Relaxed structures: amorphous SiO2/HfO2 with an oxide layer of 75% Th and 25% Ta

Each slab has the added oxide between SiO2 below and HfO2 above. Learned potentials melted, quenched and relaxed it. DFT then relaxed only its middle, for up to 12 steps.

A slab (Hf24O113Si24Ta2Th6), relaxed in r2SCAN:
169
Lattice="10.5 0 0 0 10.5 0 0 0 30" pbc="T T F"
O 4.412 6.795 5.458
O 7.144 5.593 5.559
O 6.762 8.245 5.597
O 9.366 8.758 5.606
O 7.743 0.365 5.792
O 1.712 7.989 5.788
O 9.973 4.476 6.04
O 1.966 5.513 5.994
Si 6.051 6.814 5.973
Si 2.872 6.86 6.178
Si 7.913 9.271 6.186
O 7.751 3.126 6.337
Si 8.308 4.665 6.363
Si 0.274 8.526 6.426
O 5.55 1.588 6.467
Si 7.18 1.645 6.667
Si 0.908 4.649 6.899
O 0.64 10.018 6.917
O 3.124 0.401 7.018
O 1.903 3.441 7.422
Si 4.538 0.977 7.585
O 5.881 6.712 7.585
O 10.245 7.582 7.625
O 8.402 5.485 7.76
O 3.268 7.054 7.756
O 7.734 9.245 7.835
Si 1.796 0.036 7.888
O 4.245 4.676 7.96
O 7.498 1.3 8.245
O 0.429 5.288 8.332
Si 4.544 6.226 8.342
Si 3.195 3.532 8.434
Si 9.655 6.299 8.41
O 5.365 10.351 8.435
O 4.045 2.17 8.543
O 1.057 1.199 8.783
Si 6.973 10.341 8.794
O 2.264 9.379 8.933
O 2.443 3.388 9.882
O 4.834 6.332 9.927
O 9.42 6.583 9.98
Si 1.547 2.041 10.085
O 7.304 10.162 10.337
Si 2.133 9.73 10.536
O 0.189 2.568 10.798
O 2.321 0.828 10.883
O 3.285 8.824 11.14
O 0.793 9.249 11.323
O 2.973 5.54 11.506
Si 4.543 5.951 11.483
Si 9.501 6.166 11.55
O 0.352 5.284 11.944
Si 6.894 10.198 11.901
O 5.334 9.938 12.042
O 8.15 5.505 12.052
O 5.395 4.798 12.195
Si 10.429 2.331 12.356
O 4.814 7.286 12.423
O 9.689 7.533 12.443
Si 4.252 8.809 12.4
O 9.858 0.794 12.551
O 7.183 1.145 12.612
Si 1.797 5.716 12.578
Si 0.549 8.392 12.668
O 7.726 9.128 12.734
O 1.728 7.307 12.898
O 9.026 2.951 13.086
O 1.249 2.596 13.198
Si 8.578 1.342 13.395
Th 6.989 4.68 13.742
O 3.61 9.227 13.823
O 2.232 5.051 14.009
O 0.382 9.116 14.101
Th 7.898 8.088 14.614
O 8.822 5.967 14.761
O 6.147 6.496 14.843
O 8.739 0.978 14.943
O 3.986 1.391 15.028
Th 2.219 2.922 15.095
O 6.195 9.609 15.113
O 6.904 2.868 15.268
Ta 4.443 9.854 15.486
O 4.436 4.007 15.603
Th 3.766 6.166 15.733
Si 0.728 8.751 15.69
O 10.27 3.101 15.883
O 1.541 7.327 15.969
O 9.712 8.208 16.161
O 1.547 10.058 16.236
Ta 8.515 2.391 16.343
Th 10.206 5.642 16.44
O 4.123 8.231 16.357
Hf 5.234 2.251 16.534
O 1.915 4.643 16.613
O 8.175 4.257 16.893
O 7.118 1.08 17
O 4.52 0.386 17.155
O 3.461 2.678 17.74
Th 2.33 0.528 18.289
O 3.563 5.985 18.34
O 8.812 2.241 18.369
O 6.048 2.858 18.476
O 8.874 6.113 18.49
O 1.016 2.533 18.557
O 0.956 5.908 18.599
O 8.743 9.349 18.632
Hf 2.29 4.169 18.656
O 6.343 5.984 18.67
O 0.945 9.101 18.651
O 3.483 9.16 18.735
Hf 7.559 4.311 18.831
O 6.275 9.284 18.755
Hf 7.567 0.477 18.876
Hf 2.316 7.578 19.031
Hf 7.598 7.687 19.128
O 3.856 0.804 20.065
Hf 10.234 2.365 20.099
O 3.776 4.103 20.12
Hf 4.913 5.876 20.123
Hf 4.981 2.464 20.178
O 9.047 4.134 20.187
Hf 10.185 5.891 20.19
Hf 4.862 9.406 20.157
Hf 10.183 9.427 20.157
O 9.046 0.684 20.33
O 1.046 0.629 20.508
O 6.334 0.748 20.532
O 3.771 7.52 20.487
O 9.028 7.643 20.529
O 1.082 4.189 20.555
O 6.327 4.192 20.633
O 1.077 7.554 20.647
O 6.288 7.616 20.666
O 5.173 2.402 22.279
O 10.427 2.401 22.255
O 5.172 5.901 22.278
O 10.425 5.9 22.255
O 5.171 9.401 22.279
O 10.425 9.4 22.255
O 2.454 2.394 22.464
O 7.699 2.403 22.463
O 2.453 5.896 22.462
O 7.699 5.901 22.463
O 2.454 9.397 22.465
O 7.697 9.402 22.465
Hf 1.34 0.646 22.743
Hf 1.34 4.145 22.74
Hf 1.339 7.646 22.74
Hf 6.584 0.652 22.76
Hf 6.584 4.151 22.761
Hf 6.584 7.65 22.761
Hf 9.177 2.4 23.843
Hf 9.177 5.899 23.843
Hf 9.176 9.4 23.843
Hf 3.92 2.395 23.862
Hf 3.919 5.895 23.86
Hf 3.92 9.395 23.862
O 5.215 0.649 24.235
O 10.467 0.65 24.211
O 5.215 4.149 24.236
O 10.47 4.147 24.211
O 5.215 7.647 24.235
O 10.469 7.651 24.21
O 2.771 0.645 24.283
O 8.028 0.653 24.278
O 2.772 4.146 24.278
O 8.03 4.152 24.279
O 2.772 7.645 24.279
O 8.03 7.65 24.277

A slab (Hf24O113Si24Ta2Th6), relaxed in r2SCAN:
169
Lattice="10.5 0 0 0 10.5 0 0 0 30" pbc="T T F"
O 4.008 6.889 5.497
O 0.987 2.714 5.635
O 1.86 5.415 5.624
O 1.375 8.033 5.681
O 0.278 0.039 5.828
O 5.607 4.732 5.867
O 6.736 7.254 5.882
O 9.162 8.438 6.035
Si 2.464 6.873 6.094
O 5.872 1.86 6.218
Si 5.41 6.345 6.191
Si 0.933 4.253 6.257
Si 0.179 8.973 6.334
O 9.908 4.815 6.362
Si 1.073 1.298 6.487
O 6.916 9.828 6.481
O 2.594 0.757 6.708
Si 6.163 3.413 6.685
O 7.766 3.491 6.703
Si 7.649 8.38 6.673
Si 6.219 0.589 7.215
Si 8.824 4.387 7.503
O 2.664 7.051 7.714
O 1.383 4.031 7.786
O 5.21 6.527 7.79
O 4.829 0.07 7.911
O 0.377 8.959 7.933
O 0.527 1.597 8.017
Si 3.307 0.58 8.163
O 5.564 3.476 8.185
O 8.032 5.595 8.183
O 7.292 1.156 8.327
O 7.77 8.082 8.283
Si 3.836 6.4 8.641
O 9.531 3.603 8.743
O 3.392 2.081 8.786
Si 0.557 3.048 8.765
O 3.46 4.846 8.764
Si 4.21 3.451 9.049
O 2.446 10.055 9.125
Si 7.878 6.767 9.308
Si 1.079 9.276 9.351
Si 7.198 0.968 9.93
O 1.558 7.906 10.032
O 4.165 6.995 10.071
O 0.994 2.991 10.338
O 9.131 7.253 10.289
O 6.196 10.23 10.33
O 8.676 0.785 10.421
O 6.902 6.09 10.399
O 1.004 5.487 10.507
O 0.342 10.078 10.519
O 4.399 3.502 10.664
O 6.614 2.258 10.784
Si 1.3 6.886 11.197
Si 0.539 4.185 11.387
Si 9.63 0.04 11.472
Si 5.189 2.458 11.583
O 9.461 4.192 11.636
Si 4.127 7.331 11.613
O 4.162 8.938 11.686
Si 5.266 10.106 11.651
O 4.471 1.026 11.808
Si 9.165 7.618 11.896
O 8.912 9.199 12.055
O 2.66 6.82 12.174
Th 7.452 4.771 12.283
O 0.232 7.295 12.333
O 5.201 6.596 12.578
O 9.919 1.013 12.694
O 1.358 4.446 12.8
O 8.267 6.715 12.848
O 6.209 9.851 12.912
O 5.514 3.173 12.982
O 8.31 3.656 14.249
Ta 1.974 5.755 14.16
Si 5.191 6.469 14.242
O 3.826 5.554 14.53
O 6.41 5.485 14.594
O 1.102 0.086 14.722
O 5.125 7.975 14.84
O 8.084 8.99 14.842
Ta 6.336 9.739 14.811
O 7.047 1.026 14.947
Th 9.575 1.055 14.873
O 1.84 7.454 14.948
O 4.583 0.237 15.17
Th 5.171 2.49 15.194
O 1.193 4.953 15.572
Th 2.612 9.598 15.694
O 3.185 2.687 16.047
Th 8.302 4.816 16.032
O 9.54 6.79 16.03
O 10.467 2.619 16.151
Hf 8.435 8.324 16.711
O 6.537 9.477 16.799
O 9.68 9.991 16.783
O 6.514 3.254 16.889
O 7.135 6.616 17.16
Hf 1.611 2.673 17.266
O 1.978 0.631 17.45
Th 0.93 6.417 17.449
O 1.859 8.526 17.639
O 2.245 4.596 17.964
O 9.708 4.921 18.074
O 4.673 1.202 18.372
O 9.843 8.079 18.381
O 4.617 8.213 18.425
Hf 0.494 10.013 18.409
O 10.311 1.408 18.61
Hf 5.843 9.983 18.607
O 5.055 4.774 18.654
Hf 6.005 2.807 18.792
Hf 6.006 6.649 18.82
O 7.173 0.945 19.071
O 7.161 8.557 19.172
O 2.333 2.736 19.486
O 2.298 6.495 19.643
O 7.704 3.292 19.668
Hf 3.306 4.652 19.712
O 2.143 9.953 19.947
Hf 3.346 1.132 19.991
Hf 8.937 1.48 19.961
Hf 9.088 4.756 19.959
O 7.607 6.213 19.957
Hf 3.3 8.182 19.975
Hf 8.822 7.992 20.088
O 9.722 9.958 20.309
O 4.721 2.897 20.449
O 4.76 9.966 20.443
O 10.113 6.466 20.521
O 4.728 6.618 20.503
O 10.074 3.078 20.565
O 3.556 1.234 22.127
O 8.806 1.238 22.115
O 3.556 4.734 22.127
O 8.81 4.74 22.112
O 3.552 8.242 22.127
O 8.806 8.248 22.113
O 0.838 1.239 22.318
O 6.084 1.236 22.321
O 0.838 4.736 22.314
O 6.084 4.739 22.313
O 0.835 8.24 22.32
O 6.082 8.239 22.314
Hf 4.97 2.987 22.607
Hf 10.223 2.987 22.598
Hf 4.969 6.488 22.608
Hf 10.225 6.488 22.596
Hf 4.967 9.988 22.61
Hf 10.221 9.991 22.6
Hf 2.307 1.235 23.713
Hf 7.561 1.237 23.703
Hf 2.306 4.733 23.711
Hf 7.56 4.739 23.697
Hf 2.305 8.237 23.713
Hf 7.559 8.239 23.699
O 1.159 2.988 24.134
O 3.604 2.983 24.083
O 6.415 2.991 24.128
O 8.854 2.989 24.069
O 1.162 6.485 24.129
O 3.604 6.486 24.083
O 6.415 6.49 24.127
O 8.857 6.491 24.066
O 1.16 9.989 24.134
O 3.603 9.986 24.088
O 6.413 9.986 24.132
O 8.855 9.991 24.076

A slab (Hf24O113Si24Ta2Th6), relaxed in r2SCAN:
169
Lattice="10.5 0 0 0 10.5 0 0 0 30" pbc="T T F"
O 7.545 0.778 5.296
O 10.329 0.141 5.412
O 1.851 8.677 5.524
O 4.796 1.503 5.64
O 2.401 5.958 5.742
O 2.276 0.732 5.79
O 6.737 3.185 5.808
Si 8.825 0.057 6.025
O 4.416 7.71 6.025
O 8.548 8.969 6.02
Si 6.364 1.635 6.053
Si 1.202 10.078 6.118
O 6.147 5.694 6.22
Si 2.773 7.508 6.178
O 2.776 3.269 6.3
Si 3.366 1.736 6.407
Si 2.027 4.667 6.71
O 0.393 4.509 6.756
Si 6.69 4.343 6.921
O 9.346 6.672 6.961
Si 5.548 6.995 6.982
Si 8.456 7.984 7.286
O 8.212 4.478 7.464
O 6.854 7.806 7.494
O 8.913 0.657 7.557
O 6.475 1.238 7.636
Si 9.656 5.201 7.572
O 0.888 9.844 7.708
O 2.497 7.604 7.777
O 3.584 1.217 7.923
O 5.593 3.934 8.063
O 2.55 5.073 8.198
O 4.798 6.534 8.342
Si 7.773 1.135 8.619
O 9.142 8.653 8.59
Si 3.217 6.475 8.688
Si 0.05 9.358 9.01
O 10.115 5.268 9.119
Si 3.885 0.987 9.468
O 7.397 2.556 9.492
Si 5.941 3.348 9.519
O 7.58 0.037 9.751
O 10.226 0.176 9.992
O 4.848 2.239 10.022
O 10.177 2.823 10.002
O 1.018 8.461 9.989
O 4.77 10.254 9.957
O 2.471 0.964 10.239
O 3.307 6.114 10.268
Si 9.96 4.376 10.474
O 5.747 4.617 10.48
Si 10.091 1.488 10.948
Si 4.482 5.403 11.176
O 8.557 4.426 11.276
Th 6.279 0.44 11.43
Si 1.635 8.471 11.506
O 0.528 4.856 11.633
O 3.24 8.276 11.613
Si 2.139 0.862 11.839
O 8.742 1.533 11.899
O 5.236 6.618 11.929
O 0.802 1.768 12.018
O 3.799 4.32 12.146
O 1.496 9.91 12.228
O 0.789 7.387 12.361
Si 4.568 7.98 12.498
O 5.692 9.144 12.537
O 3.484 1.284 12.607
O 6.164 2.486 12.777
Si 0.562 5.857 12.922
Th 8.27 3.394 13.172
Hf 4.353 2.983 13.466
O 9.575 5.637 13.702
O 1.704 5.671 14.025
O 4.184 7.721 14.041
O 4.966 4.252 14.819
O 2.021 1.891 14.872
O 7.679 7.046 14.86
O 7.967 2.286 15.092
Si 9.193 6.544 15.113
O 10.319 7.68 15.127
O 4.508 1.465 15.173
Th 2.108 7.5 15.323
O 10.39 3.62 15.4
O 2.902 9.733 15.411
Si 3.052 0.804 15.589
Th 5.87 7.992 15.679
O 6.506 10.046 16.032
Hf 6.289 1.513 16.234
Ta 1.327 2.95 16.352
O 3.957 6.642 16.37
O 9.202 5.586 16.499
Hf 4.776 4.806 16.726
Hf 8.708 3.245 16.809
O 6.663 3.646 16.776
O 2.925 3.927 16.758
O 2.592 1.158 17.145
O 10.418 1.914 17.212
O 6.312 6.387 17.27
O 1.025 6.905 17.286
O 7.873 1.45 17.687
O 5.23 1.261 17.942
O 0.708 4.156 18.135
Ta 10.429 5.908 18.293
Th 10.35 0.105 18.601
O 8.529 4.178 18.724
O 1.866 9.296 18.736
O 5.205 4.546 18.822
O 8.275 9.521 18.824
Hf 3.371 0.374 18.941
Hf 7.004 5.628 18.94
O 5.064 9.54 18.931
Hf 6.732 0.415 19.093
O 8.809 6.801 19.071
O 1.522 1.205 19.557
O 0.788 6.487 19.878
O 9.463 1.509 20.049
O 3.776 1.997 20.04
Th 1.629 3.303 20.207
O 6.598 7.154 20.22
O 6.687 1.994 20.324
O 3.462 7.163 20.269
Hf 1.768 8.177 20.403
Hf 8.384 8.331 20.407
Hf 8.505 3.113 20.514
Hf 5.094 3.395 20.455
Hf 4.961 8.327 20.523
O 10.283 9.18 20.688
O 6.886 4.514 20.907
O 3.324 9.72 20.93
O 6.832 9.676 20.941
O 10.2 4.203 20.977
O 3.386 4.408 21.008
O 1.562 3.212 22.599
O 5.063 3.212 22.596
O 8.565 3.214 22.594
O 1.555 8.464 22.591
O 5.064 8.462 22.591
O 8.574 8.464 22.591
O 1.562 0.491 22.785
O 5.063 0.487 22.787
O 8.565 0.491 22.782
O 1.56 5.738 22.787
O 5.061 5.737 22.788
O 8.562 5.74 22.783
Hf 3.309 4.623 23.081
Hf 6.813 4.624 23.078
Hf 10.31 4.621 23.079
Hf 3.31 9.877 23.074
Hf 6.816 9.875 23.073
Hf 10.313 9.872 23.076
Hf 1.562 1.957 24.181
Hf 5.063 1.959 24.178
Hf 8.565 1.957 24.176
Hf 1.559 7.211 24.175
Hf 5.062 7.21 24.175
Hf 8.564 7.21 24.174
O 6.814 3.252 24.549
O 3.309 8.503 24.543
O 6.815 8.502 24.543
O 3.312 0.811 24.602
O 6.814 0.81 24.601
O 10.313 0.807 24.604
O 10.309 3.25 24.552
O 3.313 3.252 24.554
O 3.311 6.063 24.603
O 6.813 6.062 24.601
O 10.31 6.058 24.603
O 10.313 8.501 24.554

A slab (Hf24O113Si24Ta2Th6), relaxed in r2SCAN:
169
Lattice="10.5 0 0 0 10.5 0 0 0 30" pbc="T T F"
O 3.939 5.173 5.425
O 6.318 6.711 5.402
O 8.316 8.392 5.581
O 9.181 1.003 5.723
O 1.421 1.264 5.656
O 1.202 4.577 5.721
O 3.978 0.631 5.857
O 8.992 4.563 5.919
O 10.44 6.802 5.928
O 5.67 9.144 5.889
O 0.269 9.429 5.857
O 6.534 1.057 6.081
Si 5.37 5.598 6.094
Si 0.126 0.5 6.24
Si 6.825 8.054 6.164
O 6.305 4.277 6.25
Si 2.709 4.539 6.313
Si 9.786 8.22 6.287
Si 10.389 5.257 6.402
Si 5.329 0.082 6.532
Si 2.78 1.459 6.525
O 3.137 3.019 6.61
Si 7.97 1.132 6.804
Si 7.769 4.099 6.909
O 8.038 2.604 7.439
O 4.993 6.322 7.495
O 2.613 5.385 7.697
O 7.034 8.044 7.793
O 0.086 0.824 7.852
O 9.595 8.329 7.903
O 8.042 10.459 7.916
O 2.591 0.856 8.026
O 10.423 5.112 8.036
O 5.168 0.045 8.155
O 7.86 4.992 8.259
Si 3.793 6.082 8.538
Si 8.206 8.943 8.481
Si 1.27 0.757 8.953
O 3.097 7.516 9.043
Si 9.235 4.966 9.128
O 1.292 9.713 9.635
Si 5.219 9.907 9.657
O 4.305 5.212 9.781
O 9.53 3.603 9.924
Si 2.563 8.687 10.041
O 8.492 9.2 10.041
O 1.047 1.838 10.098
O 5.964 8.487 10.076
O 3.717 9.79 10.233
O 9.031 6.127 10.289
O 6.284 0.206 10.567
Si 10.35 2.658 10.909
Si 7.148 9.29 11.05
O 6.585 5.666 11.065
Si 5.001 5.454 11.24
O 9.297 1.504 11.394
O 1.998 8.019 11.438
Si 7.959 6.353 11.541
O 6.731 2.346 11.858
O 4.25 6.708 11.906
O 7.656 7.916 11.907
O 4.004 1.786 11.961
O 0.714 3.314 12.075
Th 10.313 9.38 12.144
O 4.803 4.175 12.172
O 7.808 10.245 12.349
Si 7.951 1.407 12.359
Si 5.26 2.657 12.512
O 1.287 0.332 12.749
Hf 2.176 2.06 12.691
Si 2.916 7.233 12.695
O 8.597 5.813 12.919
O 2.057 6.113 13.422
O 3.434 8.406 13.65
O 8.36 1.789 13.843
O 0.121 8.518 13.894
O 5.455 2.429 14.102
O 2.678 2.724 14.401
Si 8.099 5.823 14.513
O 7.203 4.496 14.647
O 7.148 7.083 14.925
Th 5.491 8.602 15.083
O 3.926 10.421 15.246
Hf 7.32 2.658 15.32
O 0.1 3.111 15.387
Th 1.153 5.111 15.366
O 9.365 5.924 15.518
Th 1.85 9.067 15.498
Hf 4.01 1.792 15.625
O 0.628 0.423 15.885
O 4.104 7.593 16.216
O 8.361 0.844 16.38
O 5.91 1.693 16.404
Ta 10.043 1.764 16.528
O 1.42 7.052 16.464
O 8.454 3.294 16.845
O 2.587 4.566 16.945
O 6.705 9.081 16.913
O 3.09 1.84 17.358
O 2.349 9.429 17.583
Th 8.257 7.079 17.677
Hf 6.856 0.432 17.796
Th 3.045 6.968 18.189
O 10.383 2.159 18.339
O 7.216 5.22 18.386
O 9.514 8.674 18.35
O 4.591 5.212 18.543
O 9.803 5.392 18.494
O 5.121 1.327 18.721
Hf 3.276 3.578 18.672
Hf 8.53 3.717 18.846
O 4.424 8.933 18.77
Hf 3.198 0.246 18.896
O 7.691 1.828 19.014
O 2.076 4.858 19.532
O 6.766 7.357 19.636
O 1.383 7.365 19.7
O 6.835 10.065 19.723
O 2.376 2.083 19.765
O 1.477 10.298 19.909
Hf 5.872 5.422 20.041
Hf 0.003 8.849 20.069
Hf 0.486 1.623 20.226
Hf 0.371 5.579 20.176
Ta 5.564 8.779 20.248
Hf 6.067 2.011 20.321
O 7.119 3.787 20.429
O 4.595 3.506 20.494
O 9.914 3.577 20.548
O 9.625 0.142 20.699
O 4.486 7.036 20.667
O 9.55 7.102 20.721
O 4.371 10.481 20.737
O 0.351 1.818 22.309
O 5.602 1.818 22.311
O 0.352 5.327 22.307
O 5.602 5.324 22.311
O 0.353 8.825 22.308
O 5.602 8.824 22.311
O 3.074 1.828 22.505
O 8.324 1.829 22.505
O 3.075 5.327 22.506
O 8.323 5.328 22.503
O 3.074 8.827 22.504
O 8.326 8.826 22.504
Hf 4.19 0.077 22.794
Hf 9.44 0.077 22.792
Hf 4.189 3.578 22.798
Hf 9.437 3.579 22.794
Hf 4.189 7.079 22.795
Hf 9.44 7.077 22.792
Hf 1.604 1.824 23.894
Hf 6.854 1.825 23.895
Hf 1.603 5.326 23.893
Hf 6.854 5.326 23.896
Hf 1.604 8.826 23.893
Hf 6.856 8.825 23.895
O 0.31 0.077 24.265
O 2.751 0.076 24.318
O 5.562 0.078 24.267
O 8.002 0.076 24.318
O 0.311 3.578 24.263
O 2.751 3.576 24.321
O 5.561 3.576 24.269
O 8.002 3.578 24.321
O 0.31 7.079 24.265
O 2.751 7.076 24.319
O 5.561 7.08 24.267
O 8.003 7.075 24.319

A slab (Hf24O113Si24Ta2Th6), relaxed in r2SCAN:
169
Lattice="10.5 0 0 0 10.5 0 0 0 30" pbc="T T F"
O 1.486 5.811 5.227
O 1.448 0.438 5.521
O 2.027 2.975 5.483
O 0.643 8.482 5.584
O 9.312 0.175 5.902
O 3.98 1.221 5.899
Si 1.259 4.335 5.941
O 10.128 4.132 5.98
O 6.756 0.891 6.064
Si 1.515 7.2 6.136
O 5.111 9.277 6.145
Si 0.287 9.986 6.143
Si 2.407 1.551 6.217
O 3.102 7.544 6.35
Si 5.26 0.381 6.469
Si 8.188 0.898 6.876
Si 4.492 8.036 7.028
O 8.543 2.497 7.203
Si 9.067 4.085 7.236
O 7.865 5.227 7.157
O 5.612 6.841 7.224
O 1.867 4.511 7.444
O 0.76 6.857 7.543
O 2.063 1.444 7.847
O 0.387 9.993 7.766
Si 6.961 6.324 8.022
O 5.217 0.581 8.07
O 8.077 10.421 8.221
Si 0.943 5.465 8.364
O 10.018 4.666 8.486
O 7.754 7.709 8.455
O 4.125 8.691 8.485
Si 0.948 0.635 8.768
Si 7.718 9.167 9.161
Si 4.861 9.972 9.178
O 6.365 5.458 9.292
O 0.199 1.737 9.66
O 6.241 9.345 9.776
O 1.69 10.115 9.819
O 1.341 5.792 9.893
O 5.614 2.939 10.185
O 8.835 9.259 10.283
O 4.369 0.461 10.393
Si 6.295 4.397 10.528
O 7.851 4.152 10.922
Si 5.028 1.759 11.166
Si 0.639 2.194 11.187
O 1.487 3.583 11.2
Si 1.06 5.152 11.364
Si 1.547 9.906 11.413
O 5.448 4.976 11.781
Si 9.168 9.213 11.845
O 1.4 0.965 11.925
O 9.719 2.487 11.888
O 2.694 8.885 11.937
O 0.264 9.075 11.907
O 10.045 5.094 11.995
O 3.808 2.374 12.113
Si 8.923 3.886 12.086
O 6.042 1.387 12.392
O 1.859 6.156 12.381
O 8.52 7.868 12.433
O 4.303 7.132 12.706
O 8.688 10.459 12.7
Si 2.732 7.495 12.806
Si 5.235 5.873 13.122
O 8.188 3.627 13.492
O 6.755 6.374 13.515
Ta 4.412 1.832 13.845
Si 7.938 7.43 13.853
O 4.321 10.494 14.009
Th 7.922 1.232 14.243
O 2.278 7.801 14.342
O 1.119 3.554 14.371
O 4.843 5.152 14.489
O 1.642 0.24 14.631
O 5.949 2.519 14.711
O 8.982 6.539 14.672
O 7.384 8.714 14.68
Hf 3.069 9.484 15.245
Ta 1.194 1.965 15.33
Th 0.483 5.668 15.317
O 3.374 2.144 15.403
Th 7.181 4.584 15.401
O 9.816 1.565 15.471
O 6.404 0.21 15.837
O 4.955 8.427 15.862
O 9.423 4.259 16.045
Si 6.446 9.083 16.004
O 7.604 2.548 16.642
O 2.322 5.947 16.647
O 6.76 6.347 16.675
O 5.371 4.112 16.977
O 1.149 2.488 17.117
Th 4.503 6.231 17.101
O 2.775 9.923 17.094
Th 5.472 1.952 17.213
O 10.345 6.369 17.345
O 7.266 8.854 17.372
Hf 9.422 2.887 17.539
Hf 1.389 6.052 18.538
O 3.891 7.957 18.642
O 9.143 1.098 18.728
O 0.494 4.138 18.706
Th 7.878 6.56 18.695
O 3.777 1.571 18.751
O 8.547 4.323 18.757
O 3.151 4.656 18.902
O 1.334 8.047 18.984
O 9.223 8.351 19.001
O 6.188 0.603 19.072
O 1.317 0.908 19.137
Hf 2.42 9.69 19.066
Hf 7.838 9.918 19.096
Hf 2.044 2.783 19.183
O 5.629 6.021 19.354
O 6.675 8.426 19.953
O 5.816 3.068 20.082
Hf 4.555 4.596 20.417
O 0.648 6.107 20.442
Hf 4.831 7.901 20.378
Hf 10.246 1.017 20.537
Hf 4.897 1.372 20.46
Hf 9.8 4.37 20.488
Hf 10.411 8.049 20.559
O 0.782 2.813 20.747
O 3.837 9.806 20.653
O 0.925 9.742 20.827
O 3.401 2.825 20.931
O 8.658 6.217 20.875
O 8.751 9.987 20.939
O 8.794 2.705 21.029
O 3.651 6.346 21.041
O 4.68 1.052 22.605
O 9.927 1.061 22.593
O 4.684 4.554 22.603
O 9.929 4.558 22.597
O 4.684 8.046 22.608
O 9.931 8.055 22.598
O 2.153 1.047 22.789
O 7.4 1.062 22.797
O 2.154 4.546 22.791
O 7.402 4.563 22.802
O 2.158 8.045 22.796
O 7.402 8.058 22.8
Hf 3.27 2.798 23.082
Hf 8.515 2.811 23.082
Hf 3.272 6.295 23.086
Hf 8.517 6.31 23.086
Hf 3.27 9.797 23.087
Hf 8.515 9.81 23.08
Hf 0.68 1.049 24.177
Hf 5.931 1.056 24.191
Hf 0.681 4.547 24.18
Hf 5.931 4.556 24.192
Hf 0.682 8.047 24.181
Hf 5.933 8.054 24.195
O 1.829 2.795 24.604
O 4.637 2.806 24.559
O 7.08 2.808 24.613
O 9.888 2.806 24.553
O 1.826 6.294 24.605
O 4.634 6.298 24.568
O 7.079 6.31 24.618
O 9.886 6.305 24.559
O 1.825 9.796 24.604
O 4.634 9.803 24.566
O 7.077 9.808 24.61
O 9.884 9.81 24.551
